Relaxed crystal structures

Na4GaS3 (I-4), relaxed in r2SCAN:
{"group": "I-4", "cell": {"a": 7.888, "c": 11.925}, "sites": [["Ga", "2a", 0, 0, 0], ["Ga", "2d", 0, 0.5, 0.75], ["S", "2b", 0, 0, 0.5], ["S", "2c", 0, 0.5, 0.25], ["S", "8g", 0.2367, 0.0055, 0.115], ["Na", "8g", 0.3546, 0.8194, 0.9382], ["Na", "8g", 0.6581, 0.6831, 0.811]]}

Na9GaS6 (I-4), relaxed in r2SCAN:
{"group": "I-4", "cell": {"a": 7.88, "c": 11.759}, "sites": [["Ga", "2a", 0, 0, 0], ["Na", "2d", 0, 0.5, 0.75], ["S", "2b", 0, 0, 0.5], ["S", "2c", 0, 0.5, 0.25], ["S", "8g", 0.2336, 0.0055, 0.1146], ["Na", "8g", 0.3539, 0.8192, 0.9383], ["Na", "8g", 0.6544, 0.6858, 0.8113]]}

Na2S (C2/c), relaxed in r2SCAN:
{"group": "C2/c", "cell": {"a": 11.727, "b": 11.495, "c": 8.143, "beta": 92.66}, "sites": [["S", "4c", 0.25, 0.25, 0], ["S", "4e", 0, 0.0291, 0.25], ["S", "8f", 0.1329, 0.6218, 0.0392], ["Na", "8f", 0.2685, 0.4468, 0.2167], ["Na", "8f", 0.0894, 0.4131, 0.8929], ["Na", "8f", 0.1755, 0.2088, 0.312], ["Na", "8f", 0.4775, 0.3457, 0.0314]]}

Na2S (P-62m), relaxed in r2SCAN:
{"group": "P-62m", "cell": {"a": 7.202, "c": 4.196}, "sites": [["Na", "3f", 0.4165, 0, 0], ["Na", "3g", 0.7434, 0, 0.5], ["S", "1a", 0, 0, 0], ["S", "2d", "1/3", "2/3", 0.5]]}

Na5GaS4 (P-421c), relaxed in r2SCAN:
{"group": "P-42_1c", "cell": {"a": 8.666, "c": 6.542}, "sites": [["Ga", "2a", 0, 0, 0], ["Na", "2b", 0, 0, 0.5], ["S", "8e", 0.2092, 0.0593, 0.2078], ["Na", "8e", 0.1679, 0.3105, 0.4945]]}

Na2S (P42/mmc), relaxed in r2SCAN:
{"group": "P4_2/mmc", "cell": {"a": 5.274, "c": 5.022}, "sites": [["Na", "4j", 0.2686, 0, 0], ["S", "2c", 0, 0.5, 0]]}

Na2S (I41/acd), relaxed in r2SCAN:
{"group": "I4_1/acd", "origin": 2, "cell": {"a": 7.289, "c": 9.873}, "sites": [["S", "8a", 0, 0.25, 0.375], ["Na", "16f", 0.1422, 0.3922, 0.125]]}

Na2S (Cmce), relaxed in r2SCAN:
{"group": "Cmce", "cell": {"a": 4.896, "b": 7.242, "c": 7.421}, "sites": [["S", "4a", 0, 0, 0], ["Na", "8f", 0, 0.6489, 0.136]]}
